Relaxed structures: Ce(111) on Ti2N(111) (anti-rutile structure)

The metal film is strained to fit the substrate, and the learned potential PET-MAD placed it. DFT then relaxed the substrate's upper half and the film's two nearest planes, with the rest of the film rigid.

The substrate's slab alone (16 N and 32 Ti atoms), relaxed in r2SCAN+rVV10:
48
Lattice="5.7764 0 0 -2.6216 11.1137 0 0 0 28.768" pbc="T T F"
N 1.325 1.003 5.5
N 2.902 6.56 5.5
Ti 2.951 2.21 5.558
Ti -1.248 7.767 5.558
Ti 0.097 2.614 5.78
Ti 4.093 4.924 5.756
Ti 1.674 8.171 5.78
Ti -0.106 10.481 5.756
Ti 1.266 5.348 5.914
Ti 2.843 10.905 5.914
N 4.2 3.179 6.795
N 0.001 8.736 6.795
Ti 1.385 1.049 7.737
Ti 2.963 6.606 7.737
Ti 4.272 1.461 7.94
Ti 2.549 3.717 7.915
N 1.295 5.35 7.95
Ti 0.073 7.018 7.94
Ti -1.65 9.274 7.915
N 2.872 10.907 7.95
Ti -0.355 4.132 8.15
Ti 1.222 9.689 8.15
N 2.622 1.981 9.091
N -1.577 7.538 9.091
Ti 1.422 5.349 10.008
Ti 2.999 10.906 10.008
Ti 0.918 2.488 10.158
N -0.259 4.174 10.23
Ti 2.495 8.045 10.158
N 1.319 9.73 10.23
Ti 2.734 0.312 10.333
Ti 4.311 5.869 10.333
Ti 3.797 3.015 10.402
Ti -0.402 8.572 10.402
N 0.916 0.871 11.376
N 2.494 6.428 11.376
Ti 4.879 1.288 12.313
Ti -0.188 4.096 12.278
Ti 0.68 6.845 12.313
Ti 1.389 9.653 12.278
Ti 2.891 4.781 12.496
Ti -1.308 10.338 12.496
Ti 2.164 1.947 12.594
N 3.877 3.029 12.611
Ti 3.742 7.504 12.594
N -0.322 8.586 12.611
N 3.144 0.238 12.673
N -1.055 5.795 12.673

The strained film alone (28 Ce atoms), relaxed in r2SCAN+rVV10:
28
Lattice="5.7764 0 0 -2.6216 11.1137 0 0 0 28.768" pbc="T T F"
Ce 5.395 1.105 14.969
Ce 2.542 2.692 14.98
Ce -0.31 4.263 14.968
Ce 2.621 5.864 14.971
Ce -0.23 7.427 14.977
Ce 2.689 9.049 14.96
Ce -0.17 10.614 14.987
Ce 0.774 1.076 17.432
Ce 0.849 4.253 17.433
Ce 3.778 5.851 17.438
Ce 0.925 7.424 17.448
Ce -1.922 9.006 17.416
Ce 3.696 2.659 17.455
Ce 0.998 10.609 17.456
Ce 2.881 1.147 20.082
Ce 0.031 2.735 20.082
Ce 2.957 4.322 20.082
Ce 0.107 5.91 20.082
Ce 3.033 7.498 20.082
Ce 0.183 9.085 20.082
Ce 3.11 10.673 20.082
Ce 4.806 1.147 22.749
Ce 1.956 2.735 22.749
Ce -0.894 4.322 22.749
Ce 2.033 5.91 22.749
Ce -0.818 7.498 22.749
Ce 2.109 9.085 22.749
Ce -0.741 10.673 22.749
